Relaxed surfaces of SrNbO3 (Pnma)

Miller indices refer to the conventional cell with roughly a = 5.7 Å, b = 8.1 Å, c = 5.7 Å. A slab's termination, or an adsorbate's site, needn't be the most stable one. Unless it was free, the lattice is the bulk crystal's, which may come from another functional.

A (010) slab with Sr2O4 beyond the crystal's formula (Nb12O40Sr14), relaxed in r2SCAN:
66
Lattice="5.6924 0 0 0 11.375 0 0 0 27.5202" pbc="T T F"
O 0.12 0.06 7.786
O 2.562 3.093 7.779
O 0.214 5.907 7.797
O 2.635 8.192 7.826
Sr 0.12 2.584 7.865
Sr 0.145 8.527 7.917
Sr 2.784 5.662 7.959
O 4.44 4.126 9.525
O 4.406 9.781 9.638
Nb 0.007 11.34 9.623
O 4.218 1.362 9.704
Nb 2.879 2.808 9.655
Nb 0.01 5.673 9.732
Nb 2.862 8.541 9.699
O 4.151 6.961 9.755
O 1.318 1.542 9.896
O 1.568 4.411 9.904
O 1.485 9.979 9.856
O 1.304 7.212 10.021
Sr 2.84 0.027 11.657
Sr 5.686 2.848 11.73
O 3.029 2.905 11.709
O 5.492 5.568 11.745
O 5.526 11.298 11.739
Sr 2.833 5.737 11.782
O 3.027 8.599 11.753
Sr 5.684 8.604 11.771
O 1.336 1.506 13.577
O 1.348 7.188 13.587
Nb 2.847 2.843 13.744
O 1.508 4.346 13.681
O 1.503 10.036 13.694
Nb 0 0 13.76
O 4.189 1.339 13.826
Nb 0 5.687 13.76
O 4.185 7.029 13.839
Nb 2.846 8.532 13.776
O 4.345 4.187 13.933
O 4.357 9.869 13.943
Sr 0.008 2.771 15.749
Sr 2.859 5.638 15.738
O 0.166 0.077 15.782
O 2.666 2.776 15.767
O 0.2 5.807 15.775
Sr 0.006 8.527 15.791
O 2.663 8.47 15.811
Sr 2.853 11.348 15.863
O 4.388 4.163 17.499
O 4.125 6.964 17.616
O 4.375 9.833 17.624
O 4.208 1.396 17.664
Nb 2.831 2.834 17.821
O 1.542 4.414 17.765
Nb 5.682 5.702 17.788
O 1.475 10.013 17.816
Nb 5.685 0.035 17.897
O 1.286 1.594 17.882
Nb 2.813 8.567 17.866
O 1.252 7.249 17.995
Sr 5.548 2.848 19.603
Sr 2.908 5.713 19.562
O 3.057 3.183 19.695
O 5.479 5.468 19.723
O 3.13 8.282 19.742
Sr 5.573 8.791 19.655
O 5.572 11.315 19.734

A (010) slab with O4 beyond the crystal's formula (Nb12O40Sr12), relaxed in r2SCAN:
64
Lattice="5.6924 0 0 0 11.375 0 0 0 27.5202" pbc="T T F"
O 0.102 0.325 7.806
O 2.749 8.221 7.795
Sr 0.063 2.789 7.929
O 2.658 3.166 7.872
O 0.184 5.368 7.862
Sr 2.79 5.753 7.924
Nb 2.847 8.602 9.52
Nb 0.009 11.331 9.534
Nb 2.843 2.826 9.702
Nb 0.003 5.73 9.687
O 4.305 1.508 9.765
O 4.247 4.294 9.803
O 4.268 7.076 9.751
O 4.263 9.976 9.801
O 1.41 1.475 9.948
O 1.456 7.057 9.935
O 1.423 9.961 9.955
O 1.41 4.263 10.074
Sr 2.872 0.017 11.611
Sr 5.68 8.573 11.602
Sr 5.682 2.833 11.748
Sr 2.86 5.727 11.724
O 5.53 0.075 11.81
O 3.019 2.811 11.834
O 5.51 5.695 11.808
O 3.011 8.455 11.779
O 1.565 4.411 13.618
O 1.276 7.248 13.63
O 1.566 10.091 13.575
O 1.282 1.571 13.703
Nb 2.845 8.541 13.707
Nb 0 0 13.76
Nb 2.847 2.834 13.813
Nb 0 5.687 13.76
O 4.41 9.804 13.817
O 4.127 1.284 13.945
O 4.416 4.127 13.89
O 4.128 6.964 13.903
O 2.681 2.92 15.741
O 0.183 5.68 15.712
O 2.674 8.564 15.686
O 0.162 11.3 15.71
Sr 2.832 5.648 15.796
Sr 0.01 8.542 15.772
Sr 0.013 2.802 15.918
Sr 2.82 11.358 15.909
O 4.282 7.112 17.446
O 4.269 1.414 17.565
O 4.236 4.318 17.585
O 4.282 9.9 17.572
O 1.429 1.399 17.72
O 1.445 7.081 17.717
O 1.424 4.299 17.769
Nb 5.689 5.645 17.833
Nb 2.849 8.549 17.818
O 1.387 9.867 17.755
Nb 5.683 0.044 17.986
Nb 2.846 2.773 18
Sr 2.903 5.622 19.597
O 3.034 8.209 19.649
Sr 5.629 8.586 19.591
O 2.944 3.154 19.725
O 5.508 6.007 19.658
O 5.59 11.05 19.714

A (010) slab with Sr2O2 beyond the crystal's formula (Nb6O20Sr8), relaxed in r2SCAN:
34
Lattice="5.6875 0 0 0 5.6924 0 0 0 27.5202" pbc="T T F"
O 2.916 3.116 7.745
O 0.072 5.422 7.745
Sr 5.54 2.937 7.852
Sr 2.696 5.602 7.852
O 4.08 1.251 9.55
O 1.236 1.595 9.55
Nb 5.665 0.008 9.704
Nb 2.821 2.838 9.704
O 4.419 4.104 9.895
O 1.576 4.435 9.895
O 5.661 0.207 11.717
O 2.818 2.64 11.717
Sr 0.073 2.859 11.782
Sr 2.917 5.68 11.782
O 4.388 4.147 13.62
O 1.544 4.392 13.62
Nb 0 0 13.76
Nb 2.844 2.846 13.76
O 4.143 1.301 13.9
O 1.3 1.546 13.9
Sr 2.77 0.013 15.738
Sr 5.614 2.833 15.738
O 2.87 3.053 15.803
O 0.026 5.486 15.803
O 4.112 1.258 17.625
O 1.268 1.588 17.625
Nb 2.867 2.854 17.816
Nb 0.023 5.684 17.816
O 4.451 4.097 17.97
O 1.608 4.442 17.97
Sr 2.992 0.091 19.668
Sr 0.148 2.755 19.668
O 5.615 0.27 19.775
O 2.772 2.576 19.775
